Relaxed structures from a DFT study of an O vacancy in a stack of amorphous Al2O3 between W(110) electrodes with 6.2 more O per nm²

They can include metastable forms and reference structures, such as a clean host or a free molecule. Learned potentials proposed many of the starting structures, and made any amorphous part.

A periodic cell (Al66O112W80), relaxed in HSE06:
258
Lattice="10.3903 0 0 -0.9665 10.9352 0 0.2203 -0.4904 27.9733" pbc="T T T"
W 0.631 0.286 0.005
W 5.707 1.527 -0.001
W 0.165 5.736 0.012
W 5.039 9.634 0.022
W 3.156 2.256 0.149
W 0.528 2.881 0.081
W 5.67 4.199 0.093
W 5.204 6.991 0.056
W 2.655 7.664 0.087
W 8.955 10.103 2.141
W 4.609 0.514 2.212
W 1.966 1.204 2.24
W 9.651 1.917 2.191
W 7.04 2.564 2.222
W 1.683 3.965 2.211
W 9.418 4.647 2.181
W 6.773 5.29 2.199
W 1.446 6.685 2.203
W 9.204 7.369 2.177
W 6.54 8.034 2.152
W 1.217 9.422 2.179
W 6.273 10.755 2.158
W 4.342 3.266 2.251
W 4.107 5.98 2.263
W 3.865 8.721 2.258
W 0.713 0.184 4.428
W 8.462 0.872 4.439
W 0.234 5.647 4.439
W 7.972 6.33 4.418
W -0.005 8.39 4.418
W 7.724 9.077 4.391
W 5.078 9.753 4.427
W 5.786 1.56 4.47
W 3.135 2.228 4.474
W 0.489 2.92 4.465
W 8.203 3.609 4.454
W 5.564 4.278 4.491
W 2.902 4.963 4.487
W 5.317 7.008 4.456
W 2.646 7.709 4.46
W 2.4 10.447 4.475
W 9.195 7.368 6.596
W 6.529 8.051 6.612
W 6.262 10.793 6.633
W 4.594 0.54 6.729
W 9.633 1.9 6.691
W 6.998 2.598 6.725
W 1.665 3.945 6.724
W 9.431 4.634 6.695
W 6.779 5.314 6.718
W 4.109 5.987 6.737
W 1.462 6.645 6.676
W 3.835 8.738 6.68
W 1.212 9.438 6.678
W 8.934 10.12 6.654
W 1.919 1.212 6.768
W 4.33 3.292 6.767
W -0.013 8.321 8.717
W 7.801 9.098 8.729
W 3.089 2.228 8.831
W 0.199 5.803 8.84
W 7.989 6.389 8.831
W 5.379 7.167 8.796
W 2.67 7.762 8.833
W 5.229 9.766 8.786
W 8.399 0.903 8.888
W 5.689 1.573 8.915
W 8.187 3.664 8.94
W 0.683 0.186 9.011
W 0.312 2.793 9.025
W 5.51 4.284 9.076
W 2.82 4.919 9.077
W 2.389 10.335 9.09
O 6.733 0.452 10.236
O 1.92 3.277 10.232
O 9.312 9.419 10.173
O 6.621 6.297 10.325
O 4.169 1.19 10.429
O 9.963 1.232 10.451
O 6.913 3.626 10.534
O 1.405 5.592 10.501
O 1.02 10.737 10.531
O 4.186 4.653 10.619
O 9.551 3.768 10.758
O 2.682 8.832 10.805
Al 4.385 8.24 10.964
Al 0.757 4.228 11.53
Al 1.202 9.505 11.816
Al 8.71 9.545 11.847
Al 6.853 -0.108 11.879
Al 8.041 3.889 11.854
Al 6.883 6.704 12.126
O 8.242 7.906 12.123
O 8.548 -0.102 12.219
Al 4.024 1.026 12.191
O 4.99 6.847 12.173
O 5.267 9.228 12.185
Al 9.766 1.384 12.328
Al 4.396 5.143 12.271
O 0.728 2.648 12.528
O 8.13 5.495 12.537
O 0.739 7.876 12.472
O 0.396 5.452 12.823
Al 9.538 6.735 12.755
O -0.347 10.252 12.779
O 5.689 0.773 12.921
O 8.336 2.501 12.897
O 2.34 10.465 12.869
O 3.456 2.458 13.142
O 5.606 4.179 13.087
Al 1.797 6.64 13.22
O 2.974 5.307 13.335
Al 5.055 8.157 13.63
O 3.268 7.994 13.772
Al 1.802 2.52 13.862
O 6.481 7.174 14.068
O 9.876 1.041 14.217
Al 4.721 3.236 14.201
Al 2.467 9.434 14.321
O 9.296 7.315 14.491
Al 5.757 0.259 14.647
Al 8.502 2.017 14.61
Al 0.724 -0.199 14.653
O 2.009 1.057 14.818
O 5.435 9.522 14.818
O 0.862 9.243 14.96
O 1.518 6.578 15.065
O 1.439 3.701 15.152
O 4.813 1.773 15.288
Al 2.508 5.132 15.308
Al 7.729 7.259 15.272
O 7.151 1.17 15.394
O 4.042 4.272 15.458
Al 0.271 7.695 15.542
O 3.282 10.428 15.511
O 8.918 3.422 15.624
Al 3.297 0.903 15.97
O 6.296 3.715 16.332
Al 0.152 3.577 16.372
O 7.422 8.66 16.374
O -0.678 10.572 16.421
O 8.038 6.056 16.502
Al 5.726 9.119 16.53
Al 7.844 4.365 16.638
Al 6.173 1.992 16.723
Al 4.695 4.181 17.105
O -0.521 7.88 17.149
O 2.788 5.363 17.205
O 4.591 7.999 17.188
O 0.125 5.102 17.273
Al 8.805 9.343 17.263
O 0.246 2.302 17.441
O 2.55 0.772 17.549
O 4.611 2.408 17.652
Al 0.593 0.718 17.927
O 5.408 10.262 17.882
Al 9.252 6.325 17.962
Al 3.789 6.696 18.049
O 7.241 1.773 18.087
O 5.25 5.524 18.14
O 8.066 4.399 18.412
O 2.496 8.299 18.411
O 8.296 10.539 18.415
Al 1.5 5.28 18.573
Al 3.973 9.334 18.633
Al 3.674 1.369 18.756
Al 7.707 0.246 18.937
O 7.926 6.779 19.18
Al 6.627 5.359 19.309
O 0.281 6.477 19.268
Al 7.766 2.936 19.395
O 2.983 6.045 19.54
Al 1.09 8.106 19.465
O 4.261 -0.091 19.614
O 0.024 9.406 19.648
O 1.004 1.101 19.726
O 6.142 3.603 19.826
O 0.939 4.1 19.802
O 4.638 8.27 19.939
O 3.361 2.589 19.97
O 8.536 1.563 20.104
Al 1.62 2.6 20.392
O 6.218 10.502 20.603
Al 0.92 -0.3 20.847
Al -0.174 5.208 20.848
Al 3.413 7.205 20.791
Al 4.844 3.2 21.012
O 6.449 6.005 21.012
Al 7.877 7.098 20.954
O 8.834 4.096 21.135
O 1.83 7.938 21.101
Al 5.535 9.009 21.331
Al 4.053 0.078 21.45
Al 8.346 0.601 21.539
O 9.48 6.75 21.554
O 3.924 4.559 21.811
O 9.847 -0.297 21.878
O 2.303 0.193 21.916
O 4.86 1.616 21.893
O 7.211 8.459 21.888
O 1.111 5.509 22.056
O 4.025 9.66 22.143
O 1.651 2.762 22.161
O 4.411 7.172 22.259
O 6.153 3.771 22.366
Al 5.379 5.548 22.434
Al 0.752 7.289 22.412
Al 7.908 3.528 22.503
O 7.608 1.753 22.649
Al 2.323 4.373 22.556
O -0.079 8.657 23.2
Al 8.52 9.158 23.154
Al 5.907 2.043 23.317
Al 1.533 1.341 23.421
Al 3.642 8.431 23.521
O 2.186 7.227 23.722
O 5.914 5.855 24.095
O 7.581 10.454 24.142
O 0.03 2.164 24.222
O 8.074 3.866 24.239
O 5.718 0.504 24.266
O 3.097 1.655 24.289
O 2.576 4.535 24.279
O 0.935 -0.076 24.442
O 8.163 7.815 24.382
O 5.309 8.653 24.366
O 2.553 9.669 24.408
O 5.295 3.146 24.654
O -0.1 5.348 24.692
Al 0.797 9.258 24.774
Al 4.078 0.315 24.931
Al 6.53 7.32 24.947
Al 5.956 10.279 24.856
Al 3.556 3.252 25.034
Al 9.707 3.631 24.962
Al 1.576 6.046 24.962
Al 9.768 0.591 25.128
Al 6.515 4.481 25.261
Al 9.227 6.725 25.438
O 0.443 7.6 25.578
O 7.638 5.876 25.865
O 8.658 1.605 26.172
O 6.867 -0.321 26.622
O 2.762 3.036 26.58
O 5.076 4.901 26.576
O 2.166 5.761 26.631
O 1.015 9.702 26.644
O 8.753 10.219 26.563
O 4.255 0.525 26.672
O 10.194 3.612 26.697
O 6.322 7.959 26.656
W 8.348 2.964 27.842
W 0.239 7.889 27.779
W 8.616 0.397 27.871
W 8.191 5.82 27.917
W 8.094 8.46 27.926
W 3.203 4.497 27.952
W 2.629 9.799 27.968

A periodic cell (Al66O112W80), relaxed in HSE06:
258
Lattice="10.3903 0 0 -0.9665 10.9352 0 0.2203 -0.4904 27.9733" pbc="T T T"
W 0.662 0.268 0.007
W 0.184 5.73 0.008
W 5.063 9.613 0.021
W 2.433 10.271 -0.002
W 3.183 2.241 0.141
W 0.559 2.871 0.062
W 5.689 4.175 0.098
W 5.224 6.972 0.051
W 2.682 7.644 0.084
W 8.983 10.081 2.139
W 4.64 0.494 2.209
W 1.991 1.186 2.231
W 9.684 1.899 2.187
W 7.072 2.545 2.22
W 4.37 3.246 2.241
W 1.711 3.951 2.194
W 9.45 4.635 2.171
W 6.803 5.274 2.196
W 1.475 6.674 2.199
W 9.232 7.354 2.179
W 6.57 8.014 2.156
W 1.248 9.404 2.18
W 6.304 10.733 2.159
W 4.135 5.968 2.257
W 3.898 8.704 2.259
W 0.757 0.163 4.427
W 8.504 0.848 4.428
W 0.517 2.908 4.445
W 8.237 3.598 4.447
W 0.266 5.639 4.434
W 8.012 6.317 4.421
W 0.02 8.382 4.423
W 7.763 9.058 4.401
W 5.104 9.732 4.436
W 5.828 1.533 4.457
W 3.176 2.206 4.46
W 5.605 4.265 4.477
W 2.937 4.95 4.466
W 5.356 6.988 4.458
W 2.675 7.694 4.466
W 2.433 10.422 4.472
W 9.233 7.361 6.626
W 6.553 8.032 6.617
W 6.318 10.793 6.626
W 4.636 0.515 6.727
W 1.974 1.186 6.746
W 9.693 1.899 6.679
W 7.067 2.578 6.686
W 4.378 3.242 6.707
W 1.704 3.934 6.675
W 9.462 4.631 6.697
W 6.816 5.297 6.744
W 4.139 5.983 6.721
W 1.486 6.654 6.663
W 3.867 8.728 6.69
W 1.259 9.419 6.721
W 8.98 10.119 6.66
W 7.843 9.118 8.733
W 3.151 2.21 8.823
W 5.389 7.199 8.821
W -0.038 8.334 8.758
W 5.288 9.754 8.767
W 8.459 1.005 8.889
W 5.753 1.561 8.907
W 5.623 4.151 8.939
W 2.88 4.904 8.879
W 0.181 5.737 8.892
W 7.992 6.492 8.894
W 2.608 7.663 8.945
W 0.749 0.223 9.036
W 0.492 2.869 8.981
W 8.251 3.674 8.974
W 2.409 10.304 9.116
O 6.792 0.442 10.222
O 2.106 3.432 10.225
O 1.792 5.991 10.206
O 9.312 9.505 10.181
O 10.066 4.214 10.311
O 4.362 4.897 10.291
O 4.217 1.183 10.424
O 10.029 1.388 10.429
O 6.706 6.577 10.386
O 7.061 3.874 10.548
O 2.024 -0.177 10.565
O 2.717 8.896 10.817
Al 4.42 8.331 10.971
Al 1.105 4.39 11.591
Al 6.923 -0.051 11.89
Al 1.261 9.579 11.906
Al 8.798 9.646 11.892
Al 4.317 5.271 11.961
O 8.287 8.022 12.146
O 8.625 -0.001 12.177
Al 4.078 1.1 12.229
O 4.941 6.929 12.165
Al 6.878 6.902 12.18
O 5.344 9.272 12.188
Al 9.775 1.577 12.296
Al 7.303 4.002 12.342
O 0.797 2.784 12.492
O 0.771 7.948 12.467
O 8.032 5.596 12.574
O 5.51 4.213 12.669
O 2.739 5.241 12.672
O 0.355 5.571 12.692
O 8.291 2.574 12.79
Al 9.502 6.794 12.754
O -0.262 10.298 12.835
O 5.755 0.825 12.906
O 2.428 10.517 12.93
O 3.526 2.54 13.153
Al 1.8 6.687 13.196
Al 5.016 8.225 13.649
O 3.242 8.027 13.812
Al 1.857 2.562 13.867
O 6.481 7.287 14.035
O 9.904 1.155 14.153
Al 4.959 3.426 14.18
Al 2.502 9.512 14.436
Al 8.44 2.043 14.538
O 9.305 7.342 14.486
Al 0.737 -0.132 14.692
Al 5.747 0.338 14.66
O 5.353 9.56 14.831
O 2.046 1.112 14.86
O 1.543 6.526 15.038
O 0.895 9.244 15.021
O 4.875 1.904 15.217
O 1.392 3.679 15.205
Al 7.73 7.296 15.277
O 7.171 1.148 15.416
O 4.037 4.472 15.369
O 8.855 3.453 15.505
Al 7.348 4.43 15.517
Al 2.362 5.081 15.602
Al 0.273 7.685 15.566
O 3.289 10.578 15.602
Al 3.336 1.107 16.079
O 7.907 5.918 16.337
Al -0.02 3.557 16.386
O 7.351 8.642 16.388
O -0.786 10.526 16.389
Al 5.657 9.105 16.542
Al 6.127 2.044 16.683
O 6.265 3.778 16.755
Al 4.602 4.254 17.149
O 9.773 7.772 17.124
O 0.163 5.091 17.245
O 4.472 7.999 17.151
O 2.798 5.238 17.336
Al 8.756 9.27 17.295
O 0.055 2.258 17.431
O 4.346 2.3 17.483
O 2.389 0.722 17.557
Al 0.487 0.691 17.909
Al 9.051 6.082 17.922
O 5.374 10.185 17.931
O 7.095 1.687 18.072
Al 3.75 6.732 18.148
O 5.161 5.592 18.219
O 2.419 8.259 18.415
O 8.259 10.523 18.422
Al 1.428 5.253 18.635
Al 3.891 9.326 18.618
O 8.189 4.552 18.708
Al 3.515 1.313 18.759
Al 7.646 0.216 18.917
O 7.812 6.926 19.101
Al 7.67 2.943 19.203
Al 6.619 5.378 19.277
O 0.205 6.423 19.299
Al 0.997 8.053 19.464
O 4.176 -0.121 19.606
O 2.892 6.055 19.599
O -0.041 9.379 19.644
O 0.952 1.092 19.735
O 6.066 3.59 19.757
O 0.909 4.071 19.842
O 4.562 8.253 19.931
O 3.315 2.559 19.966
O 8.447 1.632 20.059
Al 1.571 2.578 20.421
O 6.186 10.513 20.592
Al 0.874 -0.316 20.833
Al 3.342 7.214 20.83
Al -0.193 5.217 20.879
Al 7.857 7.135 20.883
Al 4.824 3.173 20.973
O 6.471 5.988 21.009
O 1.776 7.989 21.11
Al 5.508 9.016 21.291
Al 4.012 0.059 21.44
Al 8.318 0.647 21.48
O 9.023 4.087 21.464
O 9.452 6.804 21.539
O 3.929 4.528 21.809
O 9.8 -0.285 21.868
O 2.261 0.18 21.92
O 4.831 1.594 21.882
O 7.168 8.464 21.876
O 1.135 5.56 22.056
O 4.004 9.647 22.137
O 1.655 2.757 22.186
O 4.373 7.144 22.273
O 6.163 3.738 22.357
Al 5.391 5.526 22.403
Al 0.705 7.313 22.395
Al 2.315 4.38 22.532
Al 7.915 3.483 22.571
O 7.592 1.708 22.682
Al 8.475 9.147 23.125
O -0.118 8.666 23.216
Al 5.884 2.029 23.294
Al 1.524 1.326 23.41
Al 3.629 8.422 23.516
O 2.153 7.257 23.749
O 5.911 5.838 24.087
O 0.019 2.145 24.235
O 7.586 10.421 24.178
O 5.708 0.497 24.272
O 3.083 1.639 24.294
O 8.031 3.803 24.326
O 2.561 4.533 24.269
O 8.134 7.787 24.366
O 5.29 8.645 24.381
O 2.547 9.667 24.411
O 0.947 -0.078 24.468
O 5.27 3.134 24.65
O -0.11 5.338 24.692
Al 0.792 9.245 24.755
Al 5.949 10.274 24.846
Al 4.072 0.308 24.927
Al 1.574 6.028 24.942
Al 6.502 7.314 24.925
Al 3.531 3.236 25.011
Al 9.706 3.62 24.951
Al 9.768 0.57 25.117
Al 6.494 4.466 25.234
Al 9.206 6.708 25.393
O 0.403 7.597 25.592
O 7.649 5.841 25.881
O 8.677 1.574 26.201
O 6.882 -0.343 26.623
O 2.755 3.018 26.58
O 5.109 4.882 26.579
O 2.176 5.754 26.623
O 8.78 10.195 26.581
O 4.271 0.501 26.675
O 10.189 3.604 26.697
O 6.336 7.928 26.658
O 1.038 9.664 26.656
W 8.369 2.932 27.848
W 0.246 7.871 27.751
W 8.638 0.367 27.878
W 3.229 4.484 27.94
W 8.22 5.794 27.904
W 8.115 8.437 27.931
W 5.948 1.017 27.962
